Relaxed crystal structures

Pd2S3 (Pmmn), relaxed in rev-vdW-DF2:
{"group": "Pmmn", "origin": 2, "cell": {"a": 5.743, "b": 5.821, "c": 6.374}, "sites": [["Pd", "4c", 0, 0, 0], ["S", "2a", 0.25, 0.25, 0.2014], ["S", "4e", 0.25, 0.0688, 0.7169]]}

BiS2 (C2/m), relaxed in rev-vdW-DF2:
{"group": "C2/m", "cell": {"a": 15.919, "b": 4.028, "c": 11.37, "beta": 127.83}, "sites": [["Bi", "4i", 0.1026, 0, 0.3782], ["Bi", "4i", 0.2057, 0, 0.1098], ["S", "4i", 0.1541, 0, 0.8382], ["S", "4i", 0.286, 0, 0.6522], ["S", "4i", 0.4229, 0, 0.4666], ["S", "4i", 0.4638, 0, 0.0523]]}

GeAs (C2/m), relaxed in rev-vdW-DF2:
{"group": "C2/m", "cell": {"a": 15.757, "b": 3.836, "c": 9.591, "beta": 101.06}, "sites": [["Ge", "4i", 0.0684, 0, 0.0897], ["Ge", "4i", 0.2552, 0, 0.7138], ["Ge", "4i", 0.3728, 0, 0.5756], ["As", "4i", 0.0315, 0, 0.3332], ["As", "4i", 0.347, 0, 0.312], ["As", "4i", 0.3402, 0, 0.959]]}
